Relaxed crystal structures

Cd2Ga2O5 (Pbca), relaxed in r2SCAN:
{"group": "Pbca", "cell": {"a": 8.86, "b": 10.492, "c": 9.405}, "sites": [["Cd", "8c", -0.0029, 0.2497, 0.0001], ["Cd", "8c", 0.2423, 0.2321, 0.2513], ["Ga", "8c", 0.0267, 0.0242, 0.7377], ["Ga", "8c", 0.2493, 0.503, 0.9835], ["O", "8c", 0.0139, 0.6957, 0.7442], ["O", "8c", 0.0911, 0.0729, 0.3817], ["O", "8c", 0.086, 0.57, 0.3943], ["O", "8c", 0.2218, 0.0525, 0.6646], ["O", "8c", 0.2524, 0.6793, 0.9973]]}

Ba8Sr8Ga16O39(O2) (P1), no spin, relaxed in r2SCAN:
{"group": "P1", "cell": {"a": 9.983, "b": 10.925, "c": 10.252, "alpha": 89.97, "beta": 89.93, "gamma": 90.08}, "sites": [["Ba", "1a", 0.0104, 0.225, 0.0051], ["Ba", "1a", 0.4923, 0.7733, 0.5009], ["Ba", "1a", 0.9881, 0.7341, 0.4886], ["Ba", "1a", 0.5128, 0.2821, 0.9891], ["Ba", "1a", 0.9936, 0.7791, 0.9943], ["Ba", "1a", 0.5062, 0.2342, 0.4924], ["Ba", "1a", 0.0114, 0.2738, 0.5007], ["Ba", "1a", 0.4858, 0.731, 0.0063], ["Sr", "1a", 0.2565, 0.2411, 0.2406], ["Sr", "1a", 0.2526, 0.7795, 0.7397], ["Sr", "1a", 0.7464, 0.7388, 0.2489], ["Sr", "1a", 0.7525, 0.2609, 0.7483], ["Sr", "1a", 0.7417, 0.78, 0.7551], ["Sr", "1a", 0.7517, 0.2406, 0.252], ["Sr", "1a", 0.2522, 0.2687, 0.7461], ["Sr", "1a", 0.2451, 0.7392, 0.2445], ["Ga", "1a", 0.0444, 0.0377, 0.7218], ["Ga", "1a", 0.4518, 0.9743, 0.2223], ["Ga", "1a", 0.9504, 0.5122, 0.7789], ["Ga", "1a", 0.5479, 0.4745, 0.2711], ["Ga", "1a", 0.9499, 0.9742, 0.2742], ["Ga", "1a", 0.543, 0.0359, 0.7732], ["Ga", "1a", 0.0478, 0.4736, 0.2222], ["Ga", "1a", 0.4545, 0.5376, 0.7228], ["Ga", "1a", 0.2174, 0.5078, 0.953], ["Ga", "1a", 0.2824, 0.5033, 0.45], ["Ga", "1a", 0.7739, 0.0115, 0.5378], ["Ga", "1a", 0.7153, 0.9995, 0.0441], ["Ga", "1a", 0.786, 0.5031, 0.0405], ["Ga", "1a", 0.7176, 0.5064, 0.5473], ["Ga", "1a", 0.218, 1.0014, 0.4504], ["Ga", "1a", 0.2815, 0.0112, 0.9555], ["O", "1a", -0.0021, 0.7587, 0.7328], ["O", "1a", 0.4941, 0.318, 0.2359], ["O", "1a", 0.9916, 0.1949, 0.7564], ["O", "1a", 0.5095, 0.819, 0.2572], ["O", "1a", 0.989, 0.3182, 0.2559], ["O", "1a", 0.5105, 0.6931, 0.7618], ["O", "1a", 0.0072, 0.8189, 0.2395], ["O", "1a", 0.489, 0.1918, 0.7388], ["O", "1a", 0.0832, 0.0701, 0.3457], ["O", "1a", 0.4128, 0.9398, 0.8487], ["O", "1a", 0.9165, 0.5711, 0.1493], ["O", "1a", 0.5858, 0.4376, 0.6543], ["O", "1a", 0.9051, 0.9529, 0.6482], ["O", "1a", 0.5822, 0.0713, 0.1472], ["O", "1a", 0.0851, 0.4251, 0.8563], ["O", "1a", 0.4135, 0.5708, 0.3385], ["O", "1a", 0.1252, 0.5569, 0.364], ["O", "1a", 0.3714, 0.4543, 0.8616], ["O", "1a", 0.8699, 0.0557, 0.1332], ["O", "1a", 0.6183, 0.9567, 0.6277], ["O", "1a", 0.87, 0.4421, 0.6349], ["O", "1a", 0.6286, 0.5551, 0.1279], ["O", "1a", 0.1237, 0.9633, 0.8683], ["O", "1a", 0.3725, 0.0589, 0.3618], ["O", "1a", 0.189, 0.0777, 0.6095], ["O", "1a", 0.3086, 0.9294, 0.1112], ["O", "1a", 0.824, 0.5865, 0.8842], ["O", "1a", 0.6877, 0.4334, 0.3867], ["O", "1a", 0.8056, 0.9287, 0.3838], ["O", "1a", 0.6883, 0.0746, 0.8842], ["O", "1a", 0.193, 0.4322, 0.1131], ["O", "1a", 0.3233, 0.5848, 0.6024], ["O", "1a", 0.2289, 0.673, 0.9784], ["O", "1a", 0.2684, 0.3384, 0.4775], ["O", "1a", 0.7643, 0.1761, 0.5075], ["O", "1a", 0.7297, 0.8344, 0.0189], ["O", "1a", 0.7734, 0.3393, 0.0076], ["O", "1a", 0.7332, 0.6715, 0.5253], ["O", "1a", 0.233, 0.8366, 0.4758], ["O", "1a", 0.2735, 0.1763, 0.9834], ["O", "1a", 0.0629, 0.6378, 0.7215]]}

Ba8Sr8Ga16O39(O2) (P1), no spin, relaxed in r2SCAN:
{"group": "P1", "cell": {"a": 9.864, "b": 10.86, "c": 10.416, "alpha": 90.22, "beta": 89.87, "gamma": 89.92}, "sites": [["Ba", "1a", 0.0104, 0.225, 0.0051], ["Ba", "1a", 0.4925, 0.7782, 0.5041], ["Ba", "1a", 1.0005, 0.7269, 0.5018], ["Ba", "1a", 0.5159, 0.2665, 1.0009], ["Ba", "1a", 0.9932, 0.78, 0.9974], ["Ba", "1a", 0.5089, 0.2317, 0.4993], ["Ba", "1a", 0.0122, 0.2767, 0.5035], ["Ba", "1a", 0.4959, 0.7272, 0.0095], ["Sr", "1a", 0.2555, 0.2329, 0.2423], ["Sr", "1a", 0.2504, 0.7618, 0.7553], ["Sr", "1a", 0.7527, 0.7341, 0.2574], ["Sr", "1a", 0.7582, 0.2697, 0.7558], ["Sr", "1a", 0.75, 0.7703, 0.7542], ["Sr", "1a", 0.755, 0.233, 0.2575], ["Sr", "1a", 0.255, 0.2781, 0.7504], ["Sr", "1a", 0.2463, 0.7413, 0.2434], ["Ga", "1a", 0.0552, 0.0367, 0.7212], ["Ga", "1a", 0.4554, 0.9711, 0.2239], ["Ga", "1a", 0.9551, 0.5336, 0.782], ["Ga", "1a", 0.553, 0.4697, 0.2772], ["Ga", "1a", 0.9535, 0.9706, 0.2792], ["Ga", "1a", 0.5519, 0.0348, 0.7776], ["Ga", "1a", 0.0442, 0.4689, 0.2165], ["Ga", "1a", 0.47, 0.5266, 0.7494], ["Ga", "1a", 0.2237, 0.5053, 0.9635], ["Ga", "1a", 0.276, 0.4987, 0.4301], ["Ga", "1a", 0.7848, 0.0074, 0.5467], ["Ga", "1a", 0.7225, 0.9968, 0.0454], ["Ga", "1a", 0.7814, 0.4975, 0.0423], ["Ga", "1a", 0.7244, 0.5072, 0.5488], ["Ga", "1a", 0.2221, 1.0032, 0.4531], ["Ga", "1a", 0.2856, 0.0067, 0.9531], ["O", "1a", 0.0072, 0.6916, 0.7487], ["O", "1a", 0.4986, 0.3123, 0.2445], ["O", "1a", 0.9989, 0.1933, 0.7587], ["O", "1a", 0.5105, 0.8145, 0.259], ["O", "1a", 0.9899, 0.3136, 0.2582], ["O", "1a", 0.507, 0.6893, 0.7578], ["O", "1a", 0.0064, 0.8133, 0.2433], ["O", "1a", 0.4963, 0.192, 0.7441], ["O", "1a", 0.0857, 0.0699, 0.3496], ["O", "1a", 0.4224, 0.9359, 0.8526], ["O", "1a", 0.918, 0.569, 0.1406], ["O", "1a", 0.5909, 0.4365, 0.6549], ["O", "1a", 0.9226, 0.9395, 0.6478], ["O", "1a", 0.5883, 0.0661, 0.1499], ["O", "1a", 0.0833, 0.4378, 0.864], ["O", "1a", 0.4193, 0.5702, 0.3447], ["O", "1a", 0.1204, 0.5581, 0.3508], ["O", "1a", 0.3918, 0.4507, 0.8929], ["O", "1a", 0.8783, 0.0503, 0.1355], ["O", "1a", 0.629, 0.9517, 0.6366], ["O", "1a", 0.8823, 0.4531, 0.6366], ["O", "1a", 0.63, 0.5533, 0.1383], ["O", "1a", 0.1306, 0.952, 0.8617], ["O", "1a", 0.3793, 0.0565, 0.3637], ["O", "1a", 0.1976, 0.0834, 0.6089], ["O", "1a", 0.3101, 0.9319, 0.1117], ["O", "1a", 0.8006, 0.5718, 0.8836], ["O", "1a", 0.6942, 0.4294, 0.3929], ["O", "1a", 0.8077, 0.9314, 0.389], ["O", "1a", 0.6978, 0.0744, 0.8888], ["O", "1a", 0.195, 0.4235, 0.1159], ["O", "1a", 0.2717, 0.6062, 0.5748], ["O", "1a", 0.2339, 0.672, 0.9866], ["O", "1a", 0.2693, 0.3374, 0.4672], ["O", "1a", 0.7705, 0.1735, 0.5233], ["O", "1a", 0.734, 0.8309, 0.0206], ["O", "1a", 0.7719, 0.3311, 0.0208], ["O", "1a", 0.7354, 0.673, 0.5236], ["O", "1a", 0.2343, 0.8378, 0.4721], ["O", "1a", 0.2709, 0.1723, 0.9775], ["O", "1a", 0.2871, 0.525, 0.6869]]}

Zn2Ga2O5 (Pbca), relaxed in r2SCAN:
{"group": "Pbca", "cell": {"a": 7.465, "b": 10.191, "c": 10.119}, "sites": [["Zn", "8c", -0.0106, 0.2409, -0.029], ["Zn", "8c", 0.261, 0.2147, 0.293], ["Ga", "8c", -0.0026, 0.0179, 0.7528], ["Ga", "8c", 0.2457, 0.512, 1.0007], ["O", "8c", 0.0052, 0.7012, 0.7294], ["O", "8c", 0.0717, 0.0741, 0.4016], ["O", "8c", 0.0728, 0.5779, 0.4059], ["O", "8c", 0.2464, 0.0025, 0.6823], ["O", "8c", 0.247, 0.6909, 0.9727]]}

Mg2Ga2O5 (Pbcm), relaxed in r2SCAN:
{"group": "Pbcm", "cell": {"a": 5.174, "b": 8.866, "c": 8.067}, "sites": [["Mg", "4a", 0, 0, 0], ["Mg", "4d", 0.0058, 0.2361, 0.25], ["Ga", "4c", 0.4615, 0.25, 0], ["Ga", "4d", 0.4897, 0.0056, 0.25], ["O", "4c", 0.1017, 0.25, 0], ["O", "4d", 0.1289, 0.9996, 0.25], ["O", "4d", 0.4074, 0.308, 0.25], ["O", "8e", 0.3314, 0.5957, 0.077]]}

Ra2Ga2O5 (Pbca), relaxed in r2SCAN:
{"group": "Pbca", "cell": {"a": 9.966, "b": 11.371, "c": 10.756}, "sites": [["Ra", "8c", -0.0031, 0.1919, -0.0091], ["Ra", "8c", 0.2537, 0.2076, 0.238], ["Ga", "8c", 0.0621, 0.0444, 0.7068], ["Ga", "8c", 0.2098, 0.5209, 0.9493], ["O", "8c", -0.0074, 0.695, 0.764], ["O", "8c", 0.0711, 0.0502, 0.3601], ["O", "8c", 0.126, 0.5188, 0.362], ["O", "8c", 0.2154, 0.0508, 0.6052], ["O", "8c", 0.2265, 0.679, 0.9746]]}

Ra16Ga16O39(O2) (P1), no spin, relaxed in r2SCAN:
{"group": "P1", "cell": {"a": 10.029, "b": 11.305, "c": 10.845, "alpha": 90.03, "beta": 89.75, "gamma": 90.01}, "sites": [["Ra", "1a", 0.9969, 0.1919, 0.9909], ["Ra", "1a", 0.4906, 0.7988, 0.4929], ["Ra", "1a", -0.0041, 0.6999, 0.5064], ["Ra", "1a", 0.5037, 0.2881, 0.0094], ["Ra", "1a", -0.0058, 0.7981, 0.0037], ["Ra", "1a", 0.4949, 0.198, 0.5063], ["Ra", "1a", 0.9986, 0.3012, 0.4921], ["Ra", "1a", 0.495, 0.6946, 1.0013], ["Ra", "1a", 0.2486, 0.2119, 0.233], ["Ra", "1a", 0.2436, 0.7789, 0.7387], ["Ra", "1a", 0.7419, 0.7073, 0.2632], ["Ra", "1a", 0.7532, 0.2856, 0.7611], ["Ra", "1a", 0.7414, 0.7861, 0.7618], ["Ra", "1a", 0.7526, 0.2067, 0.2638], ["Ra", "1a", 0.2516, 0.2844, 0.7398], ["Ra", "1a", 0.2373, 0.7169, 0.235], ["Ga", "1a", 0.0575, 0.0398, 0.7057], ["Ga", "1a", 0.4366, 0.9575, 0.2083], ["Ga", "1a", 0.9392, 0.5381, 0.7891], ["Ga", "1a", 0.5585, 0.454, 0.2864], ["Ga", "1a", 0.9353, 0.9563, 0.2875], ["Ga", "1a", 0.5573, 0.0386, 0.7876], ["Ga", "1a", 0.0505, 0.4548, 0.2022], ["Ga", "1a", 0.4536, 0.533, 0.7343], ["Ga", "1a", 0.2092, 0.5117, 0.9514], ["Ga", "1a", 0.2807, 0.483, 0.4261], ["Ga", "1a", 0.7861, 0.0164, 0.5485], ["Ga", "1a", 0.7064, 0.9781, 0.0483], ["Ga", "1a", 0.786, 0.4775, 0.0453], ["Ga", "1a", 0.7082, 0.5168, 0.5503], ["Ga", "1a", 0.2048, 0.9855, 0.4453], ["Ga", "1a", 0.2868, 0.0131, 0.9464], ["O", "1a", 0.9898, 0.6904, 0.7601], ["O", "1a", 0.5038, 0.3022, 0.2619], ["O", "1a", 0.0022, 0.1902, 0.7396], ["O", "1a", 0.4908, 0.8072, 0.2428], ["O", "1a", -0.0015, 0.3042, 0.239], ["O", "1a", 0.4953, 0.6877, 0.7484], ["O", "1a", 0.9873, 0.8048, 0.2571], ["O", "1a", 0.5046, 0.1902, 0.7586], ["O", "1a", 0.0674, 0.0528, 0.3523], ["O", "1a", 0.4244, 0.9442, 0.8547], ["O", "1a", 0.9221, 0.5514, 0.1333], ["O", "1a", 0.5719, 0.4449, 0.643], ["O", "1a", 0.9251, 0.946, 0.6371], ["O", "1a", 0.5689, 0.0503, 0.1378], ["O", "1a", 0.0697, 0.4438, 0.8605], ["O", "1a", 0.4221, 0.5511, 0.3421], ["O", "1a", 0.1158, 0.5226, 0.3505], ["O", "1a", 0.3824, 0.4675, 0.8819], ["O", "1a", 0.869, 0.0188, 0.1341], ["O", "1a", 0.6232, 0.9743, 0.6347], ["O", "1a", 0.8725, 0.4761, 0.6344], ["O", "1a", 0.6257, 0.5173, 0.1348], ["O", "1a", 0.1246, 0.9737, 0.8576], ["O", "1a", 0.3688, 0.0251, 0.3585], ["O", "1a", 0.2041, 0.0613, 0.5981], ["O", "1a", 0.2889, 0.9405, 0.1015], ["O", "1a", 0.7848, 0.5456, 0.8888], ["O", "1a", 0.7046, 0.4465, 0.3946], ["O", "1a", 0.7859, 0.947, 0.3924], ["O", "1a", 0.7065, 0.0485, 0.8926], ["O", "1a", 0.2031, 0.4371, 0.1035], ["O", "1a", 0.268, 0.5969, 0.5563], ["O", "1a", 0.2217, 0.6715, 0.9736], ["O", "1a", 0.2711, 0.3308, 0.4739], ["O", "1a", 0.7706, 0.176, 0.5255], ["O", "1a", 0.7215, 0.8185, 0.0257], ["O", "1a", 0.7742, 0.3176, 0.0245], ["O", "1a", 0.7192, 0.6761, 0.5263], ["O", "1a", 0.2183, 0.8275, 0.4694], ["O", "1a", 0.2712, 0.1716, 0.974], ["O", "1a", 0.2756, 0.5289, 0.672]]}
